Relaxed point defects in C6Si6N22Zr21 (P-3m1)

Each is one defect in a periodic cell, named by the atoms that it adds and removes. Nearby atoms may have rearranged, and its site needn't be the most stable one. Unless it was free, the lattice is the bulk crystal's, which may come from another functional.

Cu in place of one C atom (C41CuN154Si42Zr147), relaxed in r2SCAN:
385
Lattice="-7.9797 -2.7643 0 6.3838 -5.5285 0 0 0 72.939" pbc="T T T"
Cu 0 0 0.613
C -3.209 -5.522 0.797
C 0.011 -5.512 0.799
C 3.172 -5.527 0.799
C -4.774 -2.753 0.797
C -1.593 -2.782 0.797
C 1.605 -2.782 0.799
Si 1.579 -6.451 1.462
Si -3.192 -3.686 1.466
Si 0.007 -3.67 1.462
Si 3.202 -3.7 1.462
Si -1.597 -6.3 1.565
Si -6.253 -3.76 1.565
Si -1.726 -0.997 1.565
C 1.591 -6.451 3.352
C -1.597 -6.413 3.416
C -6.351 -3.703 3.416
C -3.192 -3.686 3.358
C 0.002 -3.681 3.352
C 3.195 -3.69 3.352
C -1.627 -0.941 3.416
Si 0.004 -7.366 4.002
Si -4.767 -4.623 4.02
Si -1.592 -4.582 4.02
Si 1.596 -4.607 3.987
Si 4.781 -4.606 4.002
Si -3.216 -1.853 4.02
Si 0.002 -1.849 4.002
C 0 -7.37 5.886
C -4.775 -4.616 5.899
C -1.594 -4.592 5.899
C 1.596 -4.607 5.878
C 4.787 -4.608 5.886
C -3.206 -1.849 5.899
C 0.001 -1.843 5.886
Si -1.597 -6.447 6.499
Si 1.591 -6.449 6.504
Si -6.381 -3.687 6.499
Si -3.192 -3.686 6.515
Si 0.004 -3.682 6.504
Si 3.194 -3.691 6.504
Si -1.599 -0.924 6.499
N -1.597 -6.449 8.231
N 1.593 -6.447 8.234
N -6.382 -3.686 8.231
N -3.192 -3.686 8.243
N 0.004 -3.684 8.234
N 3.191 -3.689 8.234
N -1.597 -0.923 8.231
Zr -3.192 -5.53 9.422
Zr -0.001 -5.528 9.42
Zr 3.191 -5.53 9.42
Zr -4.789 -2.764 9.422
Zr -1.595 -2.764 9.422
Zr 1.597 -2.764 9.42
Zr 0 0 9.416
N -0.001 -7.371 10.691
N -4.788 -4.607 10.692
N -1.596 -4.607 10.692
N 1.596 -4.607 10.691
N 4.788 -4.608 10.691
N -3.192 -1.843 10.692
N 0.001 -1.842 10.691
Zr -1.596 -6.45 12.101
Zr 1.596 -6.45 12.101
Zr -6.384 -3.686 12.101
Zr -3.192 -3.686 12.101
Zr 0 -3.686 12.101
Zr 3.192 -3.686 12.101
Zr -1.596 -0.921 12.101
N 0 -7.371 13.537
N -4.788 -4.607 13.537
N -1.596 -4.607 13.537
N 1.596 -4.607 13.537
N 4.788 -4.607 13.537
N -3.192 -1.843 13.537
N 0 -1.843 13.537
Zr -3.192 -5.528 14.822
Zr 0 -5.529 14.822
Zr 3.192 -5.528 14.822
Zr -4.788 -2.764 14.822
Zr -1.596 -2.764 14.822
Zr 1.596 -2.764 14.822
Zr 0 0 14.822
N -1.596 -6.45 16.1
N 1.596 -6.45 16.1
N -6.384 -3.686 16.1
N -3.192 -3.686 16.1
N 0 -3.686 16.1
N 3.192 -3.686 16.1
N -1.596 -0.921 16.1
Zr 0 -7.371 17.52
Zr -4.788 -4.607 17.52
Zr -1.596 -4.607 17.52
Zr 1.596 -4.607 17.52
Zr 4.788 -4.607 17.52
Zr -3.192 -1.843 17.52
Zr 0 -1.843 17.52
N -1.596 -6.45 18.946
N 1.596 -6.45 18.946
N -6.384 -3.686 18.946
N -3.192 -3.686 18.946
N 0 -3.686 18.946
N 3.192 -3.686 18.946
N -1.596 -0.921 18.946
Zr -3.192 -5.529 20.233
Zr 0 -5.529 20.233
Zr 3.192 -5.529 20.233
Zr -4.788 -2.764 20.233
Zr -1.596 -2.764 20.233
Zr 1.596 -2.764 20.233
Zr 0 0 20.233
N 0 -7.371 21.515
N -4.788 -4.607 21.515
N -1.596 -4.607 21.515
N 1.596 -4.607 21.515
N 4.788 -4.607 21.515
N -3.192 -1.843 21.515
N 0 -1.843 21.515
Zr -1.596 -6.45 22.936
Zr 1.596 -6.45 22.936
Zr -6.384 -3.686 22.936
Zr -3.192 -3.686 22.936
Zr 0 -3.686 22.936
Zr 3.192 -3.686 22.936
Zr -1.596 -0.921 22.936
N 0 -7.371 24.359
N -4.788 -4.607 24.359
N -1.596 -4.607 24.359
N 1.596 -4.607 24.359
N 4.788 -4.607 24.359
N -3.192 -1.843 24.359
N 0 -1.843 24.359
Zr -3.192 -5.529 25.645
Zr 0 -5.529 25.645
Zr 3.192 -5.529 25.645
Zr -4.788 -2.764 25.645
Zr -1.596 -2.764 25.645
Zr 1.596 -2.764 25.645
Zr 0 0 25.645
N -1.596 -6.45 26.928
N 1.596 -6.45 26.928
N -6.384 -3.686 26.928
N -3.192 -3.686 26.928
N 0 -3.686 26.928
N 3.192 -3.686 26.928
N -1.596 -0.921 26.928
Zr 0 -7.371 28.351
Zr -4.788 -4.607 28.351
Zr -1.596 -4.607 28.351
Zr 1.596 -4.607 28.351
Zr 4.788 -4.607 28.351
Zr -3.192 -1.843 28.351
Zr 0 -1.843 28.351
N -1.596 -6.45 29.773
N 1.596 -6.45 29.773
N -6.384 -3.686 29.773
N -3.192 -3.686 29.773
N 0 -3.686 29.773
N 3.192 -3.686 29.773
N -1.596 -0.921 29.773
Zr -3.192 -5.529 31.058
Zr 0 -5.529 31.058
Zr 3.192 -5.529 31.058
Zr -4.788 -2.764 31.058
Zr -1.596 -2.764 31.058
Zr 1.596 -2.764 31.058
Zr 0 0 31.058
N 0 -7.371 32.342
N -4.788 -4.607 32.342
N -1.596 -4.607 32.342
N 1.596 -4.607 32.342
N 4.788 -4.607 32.342
N -3.192 -1.843 32.342
N 0 -1.843 32.342
Zr -1.596 -6.45 33.765
Zr 1.596 -6.45 33.765
Zr -6.384 -3.686 33.765
Zr -3.192 -3.686 33.765
Zr 0 -3.686 33.765
Zr 3.192 -3.686 33.765
Zr -1.596 -0.921 33.765
N 0 -7.371 35.187
N -4.788 -4.607 35.187
N -1.596 -4.607 35.187
N 1.596 -4.607 35.187
N 4.788 -4.607 35.187
N -3.192 -1.843 35.187
N 0 -1.843 35.187
Zr -3.192 -5.529 36.471
Zr 0 -5.529 36.471
Zr 3.192 -5.529 36.471
Zr -4.788 -2.764 36.471
Zr -1.596 -2.764 36.471
Zr 1.596 -2.764 36.471
Zr 0 0 36.471
N -1.596 -6.45 37.755
N 1.596 -6.45 37.755
N -6.384 -3.686 37.755
N -3.192 -3.686 37.755
N 0 -3.686 37.755
N 3.192 -3.686 37.755
N -1.596 -0.921 37.755
Zr 0 -7.371 39.178
Zr -4.788 -4.607 39.178
Zr -1.596 -4.607 39.178
Zr 1.596 -4.607 39.178
Zr 4.788 -4.607 39.178
Zr -3.192 -1.843 39.178
Zr 0 -1.843 39.178
N -1.596 -6.45 40.601
N 1.596 -6.45 40.601
N -6.384 -3.686 40.601
N -3.192 -3.686 40.601
N 0 -3.686 40.601
N 3.192 -3.686 40.601
N -1.596 -0.921 40.601
Zr -3.192 -5.529 41.885
Zr 0 -5.529 41.885
Zr 3.192 -5.529 41.885
Zr -4.788 -2.764 41.885
Zr -1.596 -2.764 41.885
Zr 1.596 -2.764 41.885
Zr 0 0 41.885
N 0 -7.371 43.169
N -4.788 -4.607 43.169
N -1.596 -4.607 43.169
N 1.596 -4.607 43.169
N 4.788 -4.607 43.169
N -3.192 -1.843 43.169
N 0 -1.843 43.169
Zr -1.596 -6.45 44.592
Zr 1.596 -6.45 44.592
Zr -6.384 -3.686 44.592
Zr -3.192 -3.686 44.592
Zr 0 -3.686 44.592
Zr 3.192 -3.686 44.592
Zr -1.596 -0.921 44.592
N 0 -7.371 46.014
N -4.788 -4.607 46.014
N -1.596 -4.607 46.014
N 1.596 -4.607 46.014
N 4.788 -4.607 46.014
N -3.192 -1.843 46.014
N 0 -1.843 46.014
Zr -3.192 -5.529 47.298
Zr 0 -5.529 47.298
Zr 3.192 -5.529 47.298
Zr -4.788 -2.764 47.298
Zr -1.596 -2.764 47.298
Zr 1.596 -2.764 47.298
Zr 0 0 47.298
N -1.596 -6.45 48.583
N 1.596 -6.45 48.583
N -6.384 -3.686 48.583
N -3.192 -3.686 48.583
N 0 -3.686 48.583
N 3.192 -3.686 48.583
N -1.596 -0.921 48.583
Zr 0 -7.371 50.007
Zr -4.788 -4.607 50.007
Zr -1.596 -4.607 50.007
Zr 1.596 -4.607 50.007
Zr 4.788 -4.607 50.007
Zr -3.192 -1.843 50.007
Zr 0 -1.843 50.007
N -1.596 -6.45 51.428
N 1.596 -6.45 51.428
N -6.384 -3.686 51.428
N -3.192 -3.686 51.428
N 0 -3.686 51.428
N 3.192 -3.686 51.428
N -1.596 -0.921 51.428
Zr -3.192 -5.529 52.71
Zr 0 -5.529 52.71
Zr 3.192 -5.529 52.71
Zr -4.788 -2.764 52.71
Zr -1.596 -2.764 52.71
Zr 1.596 -2.764 52.71
Zr 0 0 52.71
N 0 -7.371 53.996
N -4.788 -4.607 53.996
N -1.596 -4.607 53.996
N 1.596 -4.607 53.996
N 4.788 -4.607 53.996
N -3.192 -1.843 53.996
N 0 -1.843 53.996
Zr -1.596 -6.45 55.422
Zr 1.596 -6.45 55.422
Zr -6.384 -3.686 55.422
Zr -3.192 -3.686 55.422
Zr 0 -3.686 55.422
Zr 3.192 -3.686 55.422
Zr -1.596 -0.921 55.422
N 0 -7.371 56.843
N -4.788 -4.607 56.843
N -1.596 -4.607 56.843
N 1.596 -4.607 56.843
N 4.788 -4.607 56.843
N -3.192 -1.843 56.843
N 0 -1.843 56.843
Zr -3.192 -5.529 58.123
Zr 0 -5.529 58.123
Zr 3.192 -5.528 58.123
Zr -4.788 -2.764 58.123
Zr -1.596 -2.764 58.123
Zr 1.596 -2.764 58.123
Zr 0 0 58.123
N 1.596 -6.45 59.404
N -1.596 -6.45 59.404
N -6.384 -3.686 59.404
N -3.192 -3.686 59.404
N 0 -3.686 59.404
N 3.192 -3.686 59.404
N -1.596 -0.921 59.404
Zr 0 -7.371 60.84
Zr -4.788 -4.607 60.84
Zr -1.596 -4.607 60.84
Zr 1.596 -4.607 60.84
Zr 4.788 -4.607 60.84
Zr -3.192 -1.843 60.84
Zr 0 -1.843 60.84
N -1.597 -6.451 62.251
N 1.596 -6.45 62.25
N -6.384 -3.685 62.251
N -3.192 -3.686 62.251
N 0 -3.686 62.25
N 3.192 -3.686 62.25
N -1.595 -0.922 62.251
Zr -3.193 -5.529 63.527
Zr -0.001 -5.529 63.526
Zr 3.193 -5.529 63.526
Zr -4.788 -2.763 63.527
Zr -1.595 -2.765 63.527
Zr 1.596 -2.763 63.526
Zr 0 0 63.531
N 0.001 -7.37 64.708
N -4.787 -4.604 64.705
N -1.599 -4.608 64.705
N 1.596 -4.607 64.699
N 4.786 -4.607 64.708
N -3.19 -1.845 64.705
N 0.001 -1.844 64.708
Si 0.003 -7.369 66.447
Si -4.79 -4.604 66.443
Si -1.598 -4.61 66.443
Si 1.596 -4.607 66.435
Si 4.784 -4.606 66.447
Si -3.188 -1.843 66.443
Si 0 -1.847 66.447
C 1.608 -6.444 67.043
C -0.001 -3.699 67.043
C 3.181 -3.678 67.043
C -1.597 -6.449 67.051
C -6.383 -3.685 67.051
C -3.192 -3.686 67.058
C -1.596 -0.923 67.051
Si -1.598 -6.449 68.941
Si 1.61 -6.443 68.93
Si -6.382 -3.684 68.941
Si -0.001 -3.702 68.93
Si 3.179 -3.677 68.93
Si -1.596 -0.924 68.941
Si -3.192 -3.686 68.953
C 0.033 -7.351 69.533
C 4.753 -4.589 69.533
C 0.002 -1.882 69.533
C -4.79 -4.604 69.58
C -1.598 -4.611 69.58
C 1.596 -4.607 69.575
C -3.188 -1.842 69.58
Si 0.011 -7.363 71.411
Si 4.775 -4.602 71.411
Si 0.002 -1.856 71.411
Si -4.788 -4.606 71.466
Si -1.597 -4.608 71.466
Si 1.596 -4.607 71.464
Si -3.191 -1.843 71.466
C 0 0 71.746
C -3.189 -5.527 72.118
C -0.004 -5.522 72.119
C 3.189 -5.535 72.119
C -4.788 -2.767 72.118
C -1.598 -2.763 72.118
C 1.604 -2.763 72.119

Cu in place of one N atom (C42CuN153Si42Zr147), relaxed in r2SCAN:
385
Lattice="-7.9797 -2.7643 0 6.3838 -5.5285 0 0 0 72.939" pbc="T T T"
C -3.205 -5.52 0.785
C -0.011 -5.521 0.787
C 3.182 -5.521 0.785
C 6.373 -5.522 0.787
C -4.8 -2.756 0.786
C -1.607 -2.758 0.786
C 1.584 -2.758 0.783
Si -1.609 -6.441 1.409
Si 1.588 -6.441 1.412
Si -6.396 -3.682 1.411
Si -3.206 -3.676 1.411
Si -0.011 -3.678 1.411
Si 3.178 -3.678 1.409
Si -1.606 -0.917 1.412
C -1.612 -6.441 3.306
C 1.589 -6.44 3.308
C -6.396 -3.683 3.306
C -3.207 -3.675 3.305
C -0.011 -3.677 3.306
C 3.176 -3.678 3.301
C -1.606 -0.919 3.307
Si -0.006 -7.368 3.89
Si -4.795 -4.603 3.919
Si -1.611 -4.584 3.901
Si 1.583 -4.595 3.921
Si 4.761 -4.608 3.899
Si -3.197 -1.836 3.925
Si -0.013 -1.841 3.925
C 0.037 -7.393 5.767
C -4.785 -4.615 5.822
C -1.623 -4.569 5.807
C 1.589 -4.594 5.825
C 4.746 -4.612 5.803
C -0.008 -1.856 5.83
C -3.175 -1.834 5.832
Si -1.69 -6.397 6.257
Si 1.654 -6.417 6.401
Si -6.383 -3.75 6.4
Si 3.177 -3.679 6.449
Si -3.213 -3.669 6.456
Si -0.008 -3.695 6.467
Si -1.582 -0.921 6.467
Cu -0.373 -7.151 7.747
N 1.563 -6.448 8.162
N -6.403 -3.655 8.161
N -3.197 -3.705 8.192
N -0.005 -3.699 8.205
N 3.21 -3.676 8.186
N -1.59 -0.908 8.204
Zr -3.242 -5.501 9.436
Zr 3.193 -5.533 9.389
Zr -4.786 -2.755 9.442
Zr -1.61 -2.778 9.389
Zr 1.596 -2.747 9.384
Zr 0.044 -5.449 9.56
Zr -0.049 -0.076 9.557
N 0.011 -7.379 10.733
N -4.763 -4.623 10.677
N -1.608 -4.591 10.694
N 1.621 -4.584 10.701
N 4.758 -4.608 10.687
N 0 -1.867 10.706
N -3.193 -1.842 10.681
Zr -1.593 -6.452 12.103
Zr 1.604 -6.459 12.108
Zr -6.368 -3.691 12.108
Zr -3.182 -3.687 12.094
Zr 0.004 -3.676 12.107
Zr 3.197 -3.693 12.092
Zr -1.606 -0.928 12.103
N 0.002 -7.376 13.537
N -4.78 -4.614 13.53
N -1.588 -4.611 13.532
N 1.598 -4.609 13.533
N 4.792 -4.609 13.531
N -3.19 -1.847 13.527
N 0.006 -1.839 13.533
Zr -3.189 -5.532 14.841
Zr 0.003 -5.53 14.846
Zr 3.196 -5.531 14.842
Zr -4.782 -2.766 14.844
Zr -1.593 -2.768 14.843
Zr 1.602 -2.767 14.847
Zr 0.005 -0.004 14.846
N -1.593 -6.452 16.11
N 1.599 -6.453 16.113
N -6.379 -3.687 16.114
N -3.187 -3.689 16.112
N 0.003 -3.688 16.113
N 3.197 -3.689 16.113
N -1.593 -0.924 16.113
Zr 0.003 -7.373 17.53
Zr -4.784 -4.609 17.529
Zr -1.593 -4.609 17.529
Zr 1.599 -4.609 17.529
Zr 4.791 -4.61 17.529
Zr -3.188 -1.845 17.529
Zr 0.003 -1.845 17.529
N -1.593 -6.452 18.951
N 1.599 -6.452 18.951
N -6.381 -3.688 18.952
N -3.189 -3.688 18.952
N 0.003 -3.688 18.952
N 3.194 -3.687 18.952
N -1.593 -0.924 18.952
Zr -3.189 -5.53 20.248
Zr 0.003 -5.531 20.248
Zr 3.194 -5.53 20.247
Zr -4.785 -2.766 20.248
Zr -1.593 -2.766 20.247
Zr 1.599 -2.766 20.248
Zr 0.003 -0.002 20.248
N 0.002 -7.373 21.527
N -4.785 -4.609 21.528
N -1.593 -4.609 21.527
N 1.598 -4.609 21.528
N 4.79 -4.609 21.527
N -3.189 -1.845 21.527
N 0.002 -1.844 21.527
Zr -1.594 -6.451 22.948
Zr 1.598 -6.452 22.948
Zr -6.381 -3.687 22.948
Zr -3.189 -3.687 22.948
Zr 0.003 -3.687 22.948
Zr 3.194 -3.687 22.948
Zr -1.594 -0.923 22.948
N 0.002 -7.373 24.37
N -4.786 -4.609 24.37
N -1.594 -4.608 24.37
N 1.598 -4.608 24.37
N 4.79 -4.609 24.37
N -3.19 -1.844 24.37
N 0.002 -1.844 24.37
Zr -3.19 -5.53 25.657
Zr 0.002 -5.53 25.657
Zr 3.194 -5.53 25.657
Zr -4.786 -2.765 25.657
Zr -1.594 -2.766 25.657
Zr 1.598 -2.765 25.657
Zr 0.002 -0.001 25.657
N -1.594 -6.451 26.941
N 1.598 -6.451 26.941
N -6.382 -3.687 26.941
N -3.19 -3.687 26.941
N 0.002 -3.687 26.941
N 3.194 -3.687 26.941
N -1.594 -0.923 26.941
Zr 0.002 -7.372 28.363
Zr -4.786 -4.608 28.363
Zr -1.594 -4.608 28.363
Zr 1.598 -4.608 28.363
Zr 4.79 -4.608 28.363
Zr -3.19 -1.844 28.363
Zr 0.002 -1.844 28.363
N -1.594 -6.451 29.785
N 1.598 -6.451 29.785
N -6.382 -3.686 29.785
N -3.19 -3.686 29.785
N 0.002 -3.686 29.785
N 3.194 -3.686 29.785
N -1.594 -0.922 29.785
Zr -3.19 -5.529 31.07
Zr 0.002 -5.529 31.07
Zr 3.194 -5.529 31.07
Zr -4.786 -2.765 31.07
Zr -1.594 -2.765 31.069
Zr 1.598 -2.765 31.07
Zr 0.002 -0.001 31.07
N 0.001 -7.372 32.354
N -4.786 -4.607 32.354
N -1.595 -4.607 32.354
N 1.597 -4.607 32.354
N 4.789 -4.607 32.354
N -3.19 -1.843 32.354
N 0.001 -1.843 32.354
Zr -1.595 -6.45 33.777
Zr 1.597 -6.45 33.777
Zr -6.383 -3.686 33.777
Zr -3.191 -3.686 33.777
Zr 0.001 -3.686 33.777
Zr 3.193 -3.686 33.777
Zr -1.595 -0.922 33.777
N 0.001 -7.371 35.199
N -4.787 -4.607 35.199
N -1.595 -4.607 35.199
N 1.597 -4.607 35.199
N 4.789 -4.607 35.199
N -3.191 -1.843 35.199
N 0.001 -1.843 35.199
Zr -3.191 -5.528 36.483
Zr 0.001 -5.528 36.483
Zr 3.193 -5.528 36.483
Zr -7.979 -2.764 36.483
Zr -4.787 -2.764 36.483
Zr -1.595 -2.764 36.483
Zr 1.597 -2.764 36.483
N -1.595 -6.449 37.767
N 1.597 -6.449 37.767
N -6.383 -3.685 37.767
N -3.191 -3.685 37.767
N 0.001 -3.685 37.767
N 3.193 -3.685 37.767
N -1.595 -0.921 37.767
Zr 0.001 -7.371 39.19
Zr -4.787 -4.606 39.19
Zr -1.595 -4.606 39.19
Zr 1.596 -4.606 39.19
Zr 4.788 -4.606 39.19
Zr -3.191 -1.842 39.19
Zr 0 -1.842 39.19
N -1.596 -6.449 40.612
N 1.596 -6.449 40.612
N -6.384 -3.685 40.612
N -3.192 -3.685 40.612
N 0 -3.685 40.612
N 3.192 -3.685 40.612
N -1.596 -0.92 40.612
Zr -1.596 -8.292 41.896
Zr -3.192 -5.527 41.896
Zr 0 -5.527 41.896
Zr 3.192 -5.527 41.896
Zr -4.788 -2.763 41.896
Zr -1.596 -2.763 41.896
Zr 1.596 -2.763 41.896
N 0 -7.37 43.181
N -4.788 -4.606 43.181
N -1.596 -4.606 43.181
N 1.596 -4.606 43.181
N 4.788 -4.606 43.181
N -3.192 -1.841 43.181
N 0 -1.841 43.181
Zr -1.597 -6.448 44.603
Zr 1.595 -6.448 44.603
Zr -6.384 -3.684 44.603
Zr -3.193 -3.684 44.603
Zr -0.001 -3.684 44.603
Zr 3.191 -3.684 44.603
Zr -1.597 -0.92 44.603
N -0.001 -7.369 46.026
N -4.789 -4.605 46.026
N -1.597 -4.605 46.026
N 1.595 -4.605 46.026
N 4.787 -4.605 46.026
N -3.193 -1.841 46.026
N -0.001 -1.841 46.026
Zr -1.597 -8.291 47.309
Zr -3.193 -5.526 47.309
Zr -0.001 -5.526 47.309
Zr 3.191 -5.526 47.309
Zr -4.789 -2.762 47.309
Zr -1.597 -2.762 47.309
Zr 1.595 -2.762 47.309
N -1.598 -6.447 48.594
N 1.594 -6.447 48.595
N -6.385 -3.683 48.595
N -3.193 -3.683 48.594
N -0.002 -3.683 48.595
N 3.19 -3.683 48.594
N -1.598 -0.919 48.594
Zr -0.002 -7.369 50.018
Zr -4.79 -4.604 50.018
Zr -1.598 -4.604 50.018
Zr 1.594 -4.604 50.018
Zr 4.786 -4.604 50.018
Zr -3.194 -1.84 50.018
Zr -0.002 -1.84 50.018
N -1.599 -6.447 51.439
N 1.593 -6.447 51.439
N -6.386 -3.683 51.439
N -3.194 -3.683 51.439
N -0.003 -3.683 51.439
N 3.189 -3.683 51.439
N -1.599 -0.918 51.439
Zr -3.195 -5.525 52.721
Zr -0.003 -5.525 52.721
Zr 3.189 -5.525 52.721
Zr 6.381 -5.525 52.721
Zr -4.791 -2.761 52.721
Zr -1.599 -2.761 52.721
Zr 1.593 -2.761 52.721
N -0.003 -7.368 54.007
N -4.791 -4.604 54.007
N -1.599 -4.604 54.007
N 1.593 -4.604 54.007
N 4.785 -4.603 54.007
N -3.195 -1.839 54.007
N -0.003 -1.839 54.007
Zr -1.6 -6.446 55.433
Zr 1.592 -6.446 55.433
Zr -6.388 -3.682 55.433
Zr -3.196 -3.682 55.433
Zr -0.004 -3.682 55.433
Zr 3.188 -3.682 55.433
Zr -1.6 -0.918 55.433
N -0.004 -7.367 56.854
N -4.792 -4.603 56.854
N -1.6 -4.603 56.854
N 1.592 -4.603 56.854
N 4.783 -4.603 56.854
N -3.196 -1.839 56.854
N -0.004 -1.839 56.854
Zr -3.197 -5.524 58.133
Zr -0.005 -5.524 58.134
Zr 3.187 -5.524 58.134
Zr 6.379 -5.524 58.134
Zr -4.793 -2.76 58.134
Zr -1.601 -2.76 58.134
Zr 1.591 -2.76 58.133
N -1.601 -6.445 59.415
N 1.591 -6.445 59.415
N -6.389 -3.681 59.415
N -3.197 -3.681 59.415
N -0.005 -3.681 59.415
N 3.187 -3.681 59.415
N -1.601 -0.917 59.415
Zr -0.006 -7.366 60.851
Zr -4.794 -4.602 60.851
Zr -1.602 -4.602 60.851
Zr 1.59 -4.602 60.851
Zr 4.782 -4.602 60.851
Zr -3.198 -1.838 60.851
Zr -0.006 -1.838 60.851
N -1.602 -6.445 62.261
N 1.59 -6.445 62.261
N -6.39 -3.68 62.261
N -3.198 -3.68 62.261
N -0.006 -3.68 62.261
N 3.186 -3.68 62.261
N -1.602 -0.916 62.261
Zr -3.199 -5.523 63.538
Zr -0.007 -5.523 63.538
Zr 3.185 -5.523 63.538
Zr 6.377 -5.523 63.538
Zr -4.794 -2.759 63.538
Zr -1.603 -2.759 63.538
Zr 1.589 -2.759 63.538
N -0.007 -7.366 64.716
N -4.795 -4.602 64.716
N -1.603 -4.602 64.716
N 1.589 -4.602 64.716
N 4.781 -4.602 64.716
N -3.199 -1.837 64.716
N -0.007 -1.837 64.716
Si -0.008 -7.365 66.454
Si -4.796 -4.601 66.454
Si -1.604 -4.601 66.454
Si 1.588 -4.601 66.454
Si 4.78 -4.601 66.454
Si -3.2 -1.837 66.454
Si -0.008 -1.837 66.454
C -1.604 -6.444 67.059
C 1.588 -6.444 67.059
C -6.392 -3.679 67.059
C -3.2 -3.68 67.059
C -0.008 -3.68 67.059
C 3.184 -3.68 67.059
C -1.604 -0.915 67.059
Si -1.605 -6.443 68.949
Si 1.587 -6.444 68.949
Si -6.393 -3.679 68.949
Si -3.201 -3.679 68.949
Si -0.009 -3.679 68.949
Si 3.183 -3.679 68.949
Si -1.605 -0.915 68.949
C -0.009 -7.365 69.569
C -4.797 -4.6 69.569
C -1.605 -4.601 69.569
C 1.587 -4.601 69.569
C 4.779 -4.6 69.569
C -3.201 -1.836 69.569
C -0.009 -1.836 69.569
Si -4.798 -4.6 71.45
Si 1.586 -4.601 71.45
Si -0.01 -1.836 71.45
Si -0.01 -7.365 71.451
Si -1.606 -4.6 71.45
Si 4.778 -4.6 71.45
Si -3.202 -1.836 71.45
C -3.203 -5.521 72.088
C -0.01 -5.522 72.09
C 3.182 -5.522 72.088
C 6.374 -5.522 72.089
C -4.799 -2.757 72.089
C -1.606 -2.758 72.089
C 1.585 -2.758 72.087
